Relaxed structures: amorphous SiO2/HfO2 with an oxide layer of 50% V and 50% Yb

Each slab has the added oxide between SiO2 below and HfO2 above. Learned potentials melted, quenched and relaxed it. DFT then relaxed only its middle, for up to 12 steps.

A slab (Hf24O112Si24V4Yb4), relaxed in r2SCAN:
168
Lattice="10.5 0 0 0 10.5 0 0 0 30" pbc="T T F"
O 0.204 5.249 5.459
O 2.096 7.242 5.592
O 9.776 2.42 5.713
O 10 7.893 5.814
O 7.37 8.236 5.797
O 7.091 1.838 5.859
O 4.869 7.239 5.928
O 8.949 10.359 5.923
Si 0.604 6.722 6.079
Si 8.625 1.405 6.345
Si 10.411 3.842 6.296
Si 3.409 7.758 6.437
Si 8.78 8.806 6.396
O 4.255 3.054 6.464
O 3.461 9.398 6.461
Si 6.324 7.329 6.65
Si 5.748 2.313 6.747
O 7.015 5.874 6.839
O 1.421 3.504 6.878
O 9.135 4.276 7.208
O 5.224 0.851 7.268
Si 2.862 2.906 7.385
Si 3.783 0.12 7.492
O 2.651 1.291 7.455
O 6.499 3.457 7.619
Si 7.624 4.631 7.663
O 0.657 6.54 7.697
O 3.221 7.095 7.915
O 8.755 1.414 7.988
O 8.639 8.682 8.044
O 6.136 8.044 8.113
Si 1.826 6.92 8.738
O 3.176 3.6 8.844
Si 7.291 8.768 9.003
O 3.758 9.966 8.953
O 7.843 4.937 9.226
O 7.026 10.352 9.251
Si 8.189 0.957 9.451
O 1.794 5.648 9.691
O 1.863 8.23 9.771
Si 2.831 4.517 10.094
Si 2.728 9.6 10.138
O 9.403 0.213 10.241
O 10.111 3.75 10.249
O 1.526 0.181 10.258
O 7.551 2.071 10.438
Si 9 4.99 10.379
O 9.727 6.413 10.354
O 7.415 8.064 10.43
O 4.147 5.268 10.586
Si 0.208 0.347 11.155
O 2.138 3.539 11.182
Si 0.573 3.297 11.478
O 3.587 9.74 11.512
O 5.808 3.646 11.591
Si 6.656 2.301 11.799
O 0.291 1.762 11.895
O 8.416 4.764 11.898
Si 5.112 5.066 11.852
O 6.044 6.361 11.929
Si 6.836 7.751 11.915
O 5.645 1.03 12.006
Yb 10.144 7.471 12.031
O 0.106 9.701 12.349
O 5.873 8.935 12.408
Si 4.85 10.182 12.478
O 1.407 6.543 12.588
O 0.24 4.09 12.844
O 8.142 7.655 12.857
O 7.636 2.566 13.093
O 4.214 4.991 13.176
V 8.542 4.079 13.632
Si 0.878 5.437 13.603
O 3.293 2.574 13.99
O 4.344 10.285 14.03
O 9.923 6.015 14.074
V 0.368 9.757 14.229
Si 3.455 4.118 14.3
O 7.469 5.168 14.391
O 1.933 9.28 14.439
O 2.026 4.873 14.601
O 9.74 8.674 14.821
O 9.385 3.312 14.916
Hf 8.2 7.075 14.937
O 0.463 0.792 15.072
Yb 2.703 1.026 15.21
O 6.635 8.205 15.257
O 4.505 4.277 15.596
Yb 4.651 8.76 15.577
O 3.615 6.903 16.151
Yb 10.313 2.221 16.525
O 1.945 2.739 16.651
V 4.649 5.65 16.661
O 3.454 10.2 16.687
O 8.747 6.601 16.756
O 6.117 6.346 17.063
O 8.603 3.414 17.357
O 9.454 1.103 18.244
O 4.065 5.104 18.256
Hf 7.848 6.936 18.411
O 3.994 1.543 18.457
O 3.986 8.315 18.503
O 6.662 8.702 18.478
O 1.49 1.282 18.584
O 6.874 1.642 18.636
Hf 2.605 3.028 18.58
O 1.514 4.976 18.598
O 1.49 8.419 18.581
O 9.127 8.613 18.581
Hf 2.885 10.148 18.628
V 7.849 3.206 18.812
O 7.06 4.798 18.787
Hf 2.689 6.753 18.92
Hf 8.028 10.255 18.969
O 9.411 6.408 19.698
O 9.317 3.301 19.878
Hf 0.104 1.316 20.004
Hf 5.273 1.564 20.025
Hf 0.061 8.467 19.993
Hf 5.327 8.459 20.018
O 4.117 3.357 20.105
Hf 0.161 4.931 20.073
Hf 5.38 4.957 20.086
O 4.198 10.228 20.16
O 4.093 6.613 20.332
O 1.343 3.107 20.412
O 6.636 6.772 20.392
O 1.352 6.712 20.517
O 1.374 10.15 20.473
O 9.36 10.238 20.451
O 6.659 10.263 20.507
O 6.599 3.191 20.575
O 5.473 1.449 22.145
O 0.224 1.451 22.144
O 0.224 4.949 22.142
O 5.473 4.95 22.147
O 5.473 8.449 22.143
O 0.223 8.455 22.143
O 8.002 1.447 22.344
O 2.752 1.454 22.339
O 8 4.946 22.341
O 2.752 4.953 22.341
O 2.751 8.455 22.336
O 8.001 8.451 22.342
Hf 1.638 3.203 22.627
Hf 6.886 3.197 22.63
Hf 1.637 6.704 22.624
Hf 6.887 6.698 22.629
Hf 1.635 10.204 22.625
Hf 6.887 10.199 22.63
Hf 9.474 1.448 23.732
Hf 4.221 1.451 23.73
Hf 9.474 4.948 23.728
Hf 4.223 4.952 23.732
Hf 4.221 8.452 23.727
Hf 9.474 8.451 23.73
O 0.269 3.202 24.1
O 5.518 3.199 24.104
O 0.27 6.703 24.097
O 5.52 6.703 24.103
O 0.265 10.204 24.1
O 5.512 10.199 24.098
O 3.076 3.203 24.156
O 8.327 3.2 24.157
O 3.077 6.704 24.151
O 8.329 6.698 24.152
O 3.071 10.203 24.155
O 8.322 10.2 24.163

A slab (Hf24O112Si24V4Yb4), relaxed in r2SCAN:
168
Lattice="10.5 0 0 0 10.5 0 0 0 30" pbc="T T F"
O 7.592 0.254 5.468
O 5.003 0.852 5.458
O 8.409 8.034 5.473
O 2.281 0.068 5.745
O 10.147 10.115 5.694
O 7.334 5.437 5.845
O 4.732 4.597 5.908
O 6.743 2.852 6.014
Si 8.635 9.6 5.996
Si 6.46 1.243 6.128
O 3.147 2.494 6.211
O 2.041 4.934 6.182
Si 3.574 0.929 6.257
O 9.927 5.965 6.278
Si 8.407 6.592 6.304
Si 6.264 4.363 6.463
Si 3.355 4.049 6.596
Si 0.918 10.482 6.643
Si 0.693 5.272 7.049
O 0.814 1.424 7.365
O 8.428 9.501 7.605
O 3.861 0.274 7.732
O 6.341 0.931 7.721
O 0.218 3.897 7.714
O 7.872 6.981 7.796
O 0.94 9.397 7.847
O 5.873 8.886 7.912
O 6.105 4.55 8.095
O 3.555 4.084 8.222
O 1.153 6.205 8.277
Si 7.405 8.448 8.3
Si 5.293 10.36 8.373
Si 0.314 2.493 8.455
O 9.287 2.164 8.848
Si 4.897 4.13 9.136
Si 0.729 9.517 9.464
O 1.214 2.382 9.795
O 5.301 2.716 9.755
Si 1.463 6.684 9.766
O 3.028 7.1 9.812
O 7.627 8.461 9.906
O 9.94 10.396 9.939
O 5.053 0.078 9.955
Si 8.984 1.179 10.132
O 0.599 8.031 10.056
O 1.965 10.336 10.127
O 4.876 5.262 10.24
O 7.468 0.807 10.402
Si 4.873 1.506 10.7
Si 1.902 1.299 10.814
O 1.145 5.524 10.843
Si 4.239 6.638 10.774
O 5.32 7.826 10.802
O 3.376 1.777 11.165
Si 6.804 8.19 11.271
O 9.11 1.714 11.802
O 5.722 1.576 12.104
O 1.09 1.274 12.204
O 3.76 6.293 12.229
O 6.812 9.568 12.193
V 7.221 0.734 12.316
O 7.392 7.1 12.272
Si 0.56 5.315 12.357
O 9.725 6.183 12.414
O 0.201 3.741 12.562
Si 10.4 2.188 12.807
Si 8.629 6.918 13.342
O 1.592 5.844 13.466
Si 3.007 6.628 13.608
O 2.841 8.236 13.707
O 7.25 0.912 14.02
O 9.089 8.304 13.989
O 10.052 1.778 14.307
O 3.865 0.819 14.415
O 8.201 5.845 14.498
O 4.014 6.005 14.712
O 5.586 3.244 14.835
Hf 2.917 9.674 15.033
O 2.988 3.548 15.164
Hf 5.519 1.27 15.297
O 1.058 10.392 15.322
V 4.388 4.398 15.417
Si 0.19 1.233 15.747
Yb 9.372 8.987 15.934
V 7.704 5.916 16.211
O 4.796 9.806 16.168
O 1.644 5.52 16.338
O 6.069 5.516 16.299
O 0.945 2.402 16.486
O 2.86 8.305 16.473
O 9.522 0.584 16.708
O 8.032 7.498 16.814
O 0.162 7.964 17.124
O 5.568 1.87 17.157
Hf 2.146 3.803 17.213
O 4.244 4.27 17.184
O 8.23 4.631 17.188
Hf 1.829 6.957 17.593
V 4.272 8.937 17.71
Hf 6.356 3.802 17.892
O 3.903 7.203 18.393
O 3.156 10.011 18.465
O 7.875 2.461 18.69
O 2.89 2.63 18.696
O 5.584 9.292 18.702
O 1.732 5.138 18.82
O 8.165 9.702 18.829
Hf 9.404 0.967 18.958
Yb 4.467 1.262 19.097
Yb 9.717 8.208 19.09
O 6.267 5.459 19.184
O 0.352 2.157 19.418
O 1.273 7.649 19.525
O 5.519 3.093 19.571
O 0.182 10.026 19.585
O 9.597 6.146 19.779
Hf 4.46 6.365 20.163
Hf 1.875 2.8 20.434
Hf 6.949 9.445 20.421
Yb 2.057 9.55 20.377
Hf 7.694 6.096 20.479
O 5.938 0.691 20.561
Hf 7.117 2.422 20.567
Hf 0.995 5.822 20.588
O 6.058 7.544 20.599
O 8.502 0.903 20.874
O 3.004 1.009 20.855
O 3.314 4.716 20.899
O 8.063 4.247 21.025
O 3.367 7.8 20.997
O 8.483 8.041 20.969
O 0.547 4.112 21.169
O 1.982 2.62 22.579
O 7.231 2.624 22.59
O 1.98 6.124 22.583
O 7.227 6.126 22.596
O 1.978 9.615 22.579
O 7.225 9.619 22.592
O 4.511 2.619 22.78
O 9.758 2.621 22.784
O 4.51 6.12 22.777
O 9.756 6.121 22.784
O 4.507 9.617 22.785
O 9.754 9.617 22.788
Hf 3.398 0.868 23.062
Hf 8.646 0.869 23.073
Hf 3.396 4.369 23.061
Hf 8.644 4.37 23.076
Hf 3.393 7.868 23.064
Hf 8.64 7.869 23.078
Hf 0.736 2.617 24.167
Hf 5.981 2.618 24.173
Hf 0.731 6.118 24.169
Hf 5.975 6.119 24.177
Hf 0.734 9.615 24.169
Hf 5.979 9.617 24.177
O 2.029 0.866 24.533
O 7.276 0.871 24.545
O 2.029 4.365 24.536
O 2.029 7.871 24.543
O 4.834 0.87 24.596
O 10.089 0.869 24.596
O 4.832 4.371 24.593
O 7.275 4.366 24.551
O 10.088 4.371 24.598
O 4.832 7.865 24.596
O 7.276 7.873 24.556
O 10.087 7.866 24.6

A slab (Hf24O112Si24V4Yb4), relaxed in r2SCAN:
168
Lattice="10.5 0 0 0 10.5 0 0 0 30" pbc="T T F"
O 1.678 7.81 5.405
O 2.26 10.498 5.638
O 1.025 2.388 5.848
O 1.518 5.007 5.903
O 9.948 6.637 5.871
O 4.038 8.484 6.057
O 7.526 5.428 6.176
Si 1.042 6.544 6.187
Si 2.509 8.99 6.163
Si 2.102 1.363 6.513
O 3.497 2.172 6.503
O 5.216 6.1 6.538
O 5.747 3.474 6.578
Si 0.705 3.779 6.623
O 9.637 4.157 6.596
O 5.687 0.768 6.663
Si 9.001 5.64 6.725
Si 6.244 4.941 7.024
Si 4.978 2.168 7.118
Si 4.938 7.596 7.066
O 6.199 8.6 7.338
O 2.074 9.091 7.716
O 1.365 6.654 7.786
Si 6.011 10.142 7.804
O 1.629 1.094 8.062
O 0.963 3.523 8.225
O 8.922 6.267 8.217
O 4.189 7.248 8.434
O 7.383 0.137 8.472
O 9.574 1.588 8.521
O 6.573 4.87 8.631
Si 1.471 7.997 8.711
O 4.911 2.234 8.761
O 4.709 10.22 8.83
Si 0.591 2.062 8.865
O 10.448 8.305 9.138
Si 8.236 1.189 9.34
Si 9.106 7.413 9.432
O 7.584 2.64 9.703
O 7.843 8.427 9.816
Si 4.71 0.97 9.859
Si 6.768 4 9.977
Si 3.84 7.205 10.003
O 2.32 7.756 10.058
O 0.905 1.9 10.441
O 3.884 5.679 10.572
O 8.571 0.305 10.672
O 6.075 0.458 10.704
O 3.406 1.197 10.693
Si 7.34 9.739 10.749
O 5.409 3.527 10.78
O 9.355 6.56 10.798
O 4.855 8.199 10.757
O 7.463 4.814 11.245
Si 4.074 4.323 11.417
Si 2.072 1.843 11.63
O 2.821 3.363 11.641
Si 8.772 5.611 11.95
O 6.916 9.077 12.167
O 9.755 4.405 12.33
Si 5.355 8.54 12.266
O 2.239 0.557 12.694
O 0.911 2.534 12.901
Yb 6.553 3.033 12.935
O 4.716 4.498 12.876
O 4.524 9.727 12.948
O 5.311 7.146 13.002
O 8.52 2.198 13.097
Si 9.9 3.03 13.181
O 8.417 6.377 13.339
O 2.322 8.424 13.403
Si 2.999 9.904 13.536
O 1.885 5.748 13.65
O 5.976 1.736 14.435
Hf 5.134 5.79 14.356
Si 2.127 7.142 14.397
O 6.601 4.339 14.573
Yb 1.931 3.852 14.672
O 10.063 3.437 14.831
O 8.322 8.793 14.81
V 8.171 7.14 14.991
Yb 7.413 0.29 15.066
O 3.149 10.241 15.102
O 3.557 6.847 15.268
O 6.562 6.92 15.356
O 9.581 0.714 15.467
O 4.048 4.263 15.463
O 0.965 7.526 15.487
O 1.88 2.16 15.912
V 9.537 2.232 16.107
Hf 5.812 3.121 16.064
O 7.783 2.275 16.36
O 6.071 9.754 16.401
O 1.678 5.054 16.502
O 8.923 6.612 16.532
Hf 3.04 0.885 16.678
O 4.689 1.836 17.003
Hf 3.562 5.615 17.07
Hf 0.53 6.597 17.154
O 5.568 4.666 17.402
O 4.852 7.363 17.446
O 10.295 2.272 17.64
V 5.237 8.976 17.668
O 3.72 9.765 18.077
O 2.262 6.921 18.154
O 9.977 5.175 18.475
O 2.063 0.942 18.572
O 10.022 7.813 18.639
O 9.891 10.42 18.663
Hf 8.512 6.54 18.901
O 3.537 4.905 18.987
V 0.407 1.208 19.069
O 6.53 6.394 19.148
O 6.247 9.251 19.109
Hf 5.511 4.593 19.396
O 6.304 2.85 19.548
Yb 6.459 0.87 20.094
O 10.403 2.448 20.149
Hf 2.776 6.618 20.106
Hf 2.877 9.842 20.093
O 4.118 8.196 20.239
Hf 10.158 4.364 20.298
O 1.508 8.28 20.317
Hf 9.883 9.135 20.276
O 8.188 7.914 20.425
O 8.443 5.304 20.596
Hf 6.084 7.728 20.602
O 0.992 0.188 20.68
O 8.305 0.117 20.791
O 4.516 0.335 20.758
O 1.204 5.484 20.768
O 4.782 5.929 20.855
O 2.914 4.125 22.39
O 6.416 4.125 22.392
O 9.916 4.127 22.393
O 2.916 9.375 22.379
O 6.413 9.378 22.38
O 9.916 9.381 22.378
O 2.915 1.402 22.574
O 6.415 1.402 22.577
O 9.915 1.406 22.575
O 2.916 6.649 22.585
O 6.416 6.65 22.583
O 9.916 6.652 22.573
Hf 1.164 0.287 22.861
Hf 4.664 0.286 22.86
Hf 8.165 0.288 22.86
Hf 1.165 5.535 22.874
Hf 4.665 5.535 22.875
Hf 8.166 5.534 22.875
Hf 2.915 2.868 23.97
Hf 6.415 2.868 23.972
Hf 9.916 2.868 23.973
Hf 2.916 8.124 23.966
Hf 6.416 8.124 23.966
Hf 9.916 8.123 23.96
O 1.166 4.161 24.346
O 4.664 4.161 24.344
O 8.164 4.161 24.348
O 1.164 9.414 24.332
O 4.663 9.415 24.333
O 8.162 9.414 24.329
O 1.165 1.718 24.392
O 4.663 1.719 24.39
O 8.165 1.719 24.394
O 1.161 6.974 24.395
O 4.666 6.974 24.398
O 8.169 6.975 24.395

A slab (Hf24O112Si24V4Yb4), relaxed in r2SCAN:
168
Lattice="10.5 0 0 0 10.5 0 0 0 30" pbc="T T F"
O 5.72 2.302 5.416
O 0.426 2.668 5.351
O 3.056 2.138 5.474
O 8.345 2.953 5.504
O 6.562 4.777 5.982
Si 6.883 3.196 6.112
Si 9.728 3.36 6.212
Si 4.426 1.811 6.264
Si 1.737 2.535 6.307
O 10.031 4.957 6.337
O 4.343 6.039 6.306
O 3.531 8.483 6.385
O 1.696 6.511 6.485
O 4.562 0.267 6.641
Si 3.181 6.99 6.886
Si 5.746 5.693 7.031
O 1.871 3.975 7.076
Si 0.891 5.282 7.177
O 1.403 1.349 7.383
O 6.633 6.939 7.519
Si 4.098 9.515 7.508
O 4.299 2.592 7.688
O 6.863 2.815 7.706
O 9.836 2.84 7.766
O 9.449 0.381 8.241
Si 0.095 1.511 8.339
O 5.412 4.876 8.392
O 5.341 8.984 8.397
Si 5.512 3.273 8.507
O 3.284 7.019 8.521
O 7.892 8.933 8.569
O 0.522 5.616 8.716
Si 6.588 8.017 8.723
O 2.936 9.624 8.659
Si 8.458 10.228 9.352
Si 2.914 8.256 9.584
O 7.302 0.789 9.726
O 0.564 1.779 9.83
O 5.53 2.739 10.011
O 6.339 7.107 10.011
Si 0.91 6.159 10.208
O 1.492 7.697 10.182
Si 6.304 1.528 10.756
O 3.926 8.545 10.816
O 9.126 9.79 10.782
O 2.007 5.228 10.983
O 10.098 6.099 11.148
O 5.224 0.456 11.267
Si 1.072 1.408 11.291
O 2.005 0.155 11.442
Si 6.347 7.114 11.617
Si 4.866 9.473 11.828
O 7.17 2.263 11.907
O 1.541 2.818 11.96
O 7.698 6.411 12.044
O 6.282 8.677 11.992
O 10.2 1.162 12.226
Si 2.186 4.292 12.295
Si 9.386 10.196 12.341
Si 9.136 5.854 12.415
O 5.158 6.303 12.361
O 3.757 4.134 12.624
O 8.911 4.203 12.628
Si 7.572 3.287 13.074
O 10.383 9.113 13.063
O 4.149 9.516 13.229
O 8.166 0 13.326
Si 4.911 5.03 13.327
Yb 2.146 9.682 13.282
O 6.296 4.187 13.474
O 1.286 4.621 13.605
Yb 0.038 2.808 13.83
O 9.553 6.527 13.796
O 1.796 1.169 14.148
O 8.231 2.526 14.328
O 1.523 6.93 14.721
O 4.408 5.419 14.819
Hf 10.131 8.114 14.922
Hf 8.132 0.559 15.278
O 10.158 1.165 15.353
O 1.152 9.45 15.389
Si 1.19 0.559 15.511
V 0.89 5.601 15.582
O 8.734 9.236 15.692
O 3.646 10.436 15.732
O 0.274 3.799 15.751
O 6.183 1.119 16.006
O 3.997 2.837 16.021
O 10.148 6.458 16.309
V 4.462 1.165 16.395
Hf 3.978 4.703 16.573
O 1.582 1.234 16.93
O 8.507 1.737 16.976
O 2.08 5.367 16.979
Hf 10.319 2.465 17.281
O 5.734 4.817 17.426
Yb 6.896 2.873 17.462
O 8.807 4.184 17.829
O 4.315 1.096 18.16
O 0.599 8.866 18.667
Yb 1.819 0.029 18.83
O 0.588 3.694 18.803
O 6.428 9.084 18.799
O 6.698 1.077 18.893
O 10.474 1.25 18.902
O 3.612 3.905 18.857
O 3.74 6.381 18.918
O 3.792 9.416 19.09
Hf 1.929 5.22 19.206
V 8.865 5.096 19.287
O 10.216 6.203 19.322
V 5.376 10.382 19.331
O 6.957 3.673 19.427
Hf 5.45 5.261 19.447
O 7.492 6.244 19.469
Hf 0.258 8.065 20.342
O 2.014 1.504 20.444
Hf 3.569 7.89 20.433
Hf 7.038 8.067 20.445
Hf 0.176 2.475 20.456
Hf 3.592 2.692 20.526
O 1.875 6.753 20.531
Hf 7.058 2.134 20.645
O 5.105 1.313 20.705
O 5.38 6.863 20.715
O 9.153 4.223 20.785
O 8.862 8.786 20.834
O 8.877 1.605 20.889
O 1.939 4.069 20.94
O 1.879 9.255 20.937
O 5.137 4.076 21.029
O 5.486 9.389 20.976
O 0.113 2.899 22.594
O 3.615 2.899 22.591
O 7.123 2.897 22.595
O 7.118 8.146 22.586
O 0.113 8.15 22.584
O 3.614 8.151 22.584
O 0.113 0.177 22.778
O 3.617 0.177 22.78
O 7.116 0.174 22.776
O 0.111 5.424 22.786
O 3.612 5.423 22.788
O 7.115 5.423 22.787
Hf 1.861 4.309 23.077
Hf 5.364 4.311 23.078
Hf 8.863 4.306 23.081
Hf 1.863 9.562 23.064
Hf 5.365 9.56 23.068
Hf 8.864 9.556 23.064
Hf 0.113 1.642 24.174
Hf 3.616 1.645 24.173
Hf 7.117 1.639 24.173
Hf 0.112 6.898 24.17
Hf 3.611 6.899 24.171
Hf 7.114 6.896 24.173
O 1.865 2.936 24.548
O 5.363 2.937 24.548
O 1.86 8.19 24.537
O 5.36 8.191 24.543
O 8.864 8.188 24.542
O 1.864 0.495 24.593
O 5.368 0.495 24.596
O 8.862 0.49 24.594
O 8.864 2.933 24.556
O 1.861 5.749 24.601
O 8.861 5.747 24.604
O 5.363 5.751 24.6

A slab (Hf24O112Si24V4Yb4), relaxed in r2SCAN:
168
Lattice="10.5 0 0 0 10.5 0 0 0 30" pbc="T T F"
O 8.34 2.939 5.345
O 9.342 5.638 5.584
O 2.795 9.296 5.775
O 4.373 0.968 5.933
O 0.444 3.66 5.943
O 0.24 7.899 5.908
Si 9.357 4.074 6.03
O 2.63 5.498 6.049
O 7.881 7.636 6.305
O 5.598 9.187 6.355
O 2.979 3.093 6.549
O 5.832 3.13 6.473
Si 9.432 7.019 6.451
Si 4.148 9.952 6.48
O 5.072 6.774 6.642
Si 1.552 8.604 6.647
Si 1.805 4.212 6.674
Si 4.413 2.364 6.781
Si 7.42 2.819 6.753
Si 6.339 7.835 6.919
Si 3.541 6.37 7.097
O 8.438 3.956 7.429
O 2.469 7.542 7.512
O 0.802 9.751 7.511
O 7.462 1.465 7.686
O 9.897 6.681 7.992
O 1.189 4.68 8.131
O 3.784 10.035 8.072
O 4.423 2.023 8.369
O 3.766 5.393 8.372
O 6.7 7.83 8.496
O 9.77 1.144 8.737
Si 0.62 0.262 8.75
O 1.883 1.278 8.751
Si 3.447 0.871 8.934
Si 0.252 5.694 8.992
Si 8.202 1.289 9.14
O 5.822 4.277 9.668
Si 4.564 5.295 9.774
O 7.646 0 9.915
O 9.769 4.725 9.892
Si 6.627 7.35 10.014
O 7.767 2.515 10.056
O 0.998 6.601 10.114
O 7.856 6.358 10.188
O 5.153 6.73 10.214
O 0.608 9.96 10.164
O 3.988 0.63 10.446
Si 6.646 3.408 10.777
O 3.578 4.855 10.982
Si 8.75 5.323 11.017
O 6.84 8.454 11.145
Si 7.628 9.823 11.381
O 5.494 2.591 11.571
Si 4.11 1.71 11.661
O 7.639 4.334 11.701
Si 0.672 6.763 11.711
Si 0.24 9.764 11.745
O 2.706 2.418 11.822
O 9.12 9.687 11.907
O 9.721 6.099 12.071
O 0.763 8.29 12.154
O 6.758 0.069 12.546
Si 3.242 5.316 12.48
O 1.82 6.023 12.569
O 0.816 0.351 12.743
O 4.776 8.764 12.87
O 4.31 0.871 13.088
O 4.463 6.178 13.103
Si 5.391 10.189 13.312
Yb 1.699 1.959 13.58
O 3.087 4.103 13.592
Si 4.808 7.528 13.919
O 0.113 3.237 14.195
O 6.274 7.366 14.66
O 5.653 9.961 14.937
O 8.32 4.901 14.962
O 3.705 7.799 15.072
V 3.599 3.979 15.264
V 9.484 3.701 15.411
O 5.267 4.181 15.353
O 2.839 0.035 15.626
O 2.803 2.488 15.64
O 8.559 2.361 15.872
O 8.377 9.696 15.921
V 7.101 8.619 15.952
Hf 6.727 5.495 16.102
V 4.281 10.032 16.236
O 2.84 5.095 16.255
O 7.979 7.194 16.522
O 10.384 4.315 16.799
Hf 3.065 7.025 16.813
O 0.279 0.949 16.895
O 4.923 0.916 17.014
O 1.207 7.402 17.056
O 5.247 6.505 17.217
Hf 1.957 1.602 17.327
O 6.28 9.05 17.37
Yb 8.797 1.061 17.526
Yb 9.791 7.893 17.514
O 3.761 8.857 17.481
O 6.92 4.459 17.644
O 2.921 0.524 18.618
O 9.454 9.707 18.599
O 1.519 2.967 18.706
O 9.269 2.792 18.823
Hf 10.438 4.372 18.816
O 9.471 6.227 18.823
O 4.187 3.118 18.902
O 3.507 6.604 18.864
Hf 5.101 8.063 18.936
Hf 5.021 1.265 19.029
Yb 5.395 4.954 19.02
O 6.927 1.66 19.205
O 6.542 6.966 19.642
O 4.991 9.892 19.656
O 1.437 4.954 20.143
O 1.398 8.422 20.224
Hf 8.056 2.82 20.414
Hf 2.76 3.199 20.361
O 6.916 4.503 20.41
Hf 8.213 6.26 20.44
Hf 10.108 9.881 20.44
Hf 2.842 9.983 20.401
O 1.204 0.548 20.54
Hf 2.382 6.671 20.53
O 9.371 4.527 20.832
O 3.89 1.375 20.874
O 3.884 4.756 20.913
O 9.226 8.045 20.944
O 3.92 8.067 20.879
O 9.131 1.089 20.954
O 2.734 2.9 22.548
O 7.986 2.9 22.538
O 2.736 6.399 22.549
O 7.987 6.399 22.538
O 2.734 9.901 22.549
O 7.985 9.901 22.538
O 0.013 2.897 22.738
O 5.26 2.895 22.743
O 0.014 6.397 22.736
O 5.261 6.394 22.741
O 0.012 9.895 22.739
O 5.26 9.895 22.743
Hf 4.147 1.146 23.035
Hf 9.399 1.146 23.023
Hf 4.147 4.645 23.035
Hf 9.399 4.646 23.023
Hf 4.149 8.145 23.033
Hf 9.4 8.145 23.023
Hf 1.482 2.895 24.131
Hf 6.736 2.894 24.125
Hf 1.482 6.395 24.13
Hf 6.736 6.394 24.124
Hf 1.482 9.894 24.131
Hf 6.736 9.894 24.125
O 2.777 1.149 24.507
O 8.029 1.148 24.495
O 2.776 4.646 24.506
O 8.029 4.647 24.493
O 2.777 8.148 24.505
O 8.028 8.147 24.492
O 0.336 1.145 24.551
O 5.59 1.145 24.556
O 0.335 4.647 24.552
O 5.589 4.645 24.556
O 0.335 8.144 24.553
O 5.589 8.144 24.556
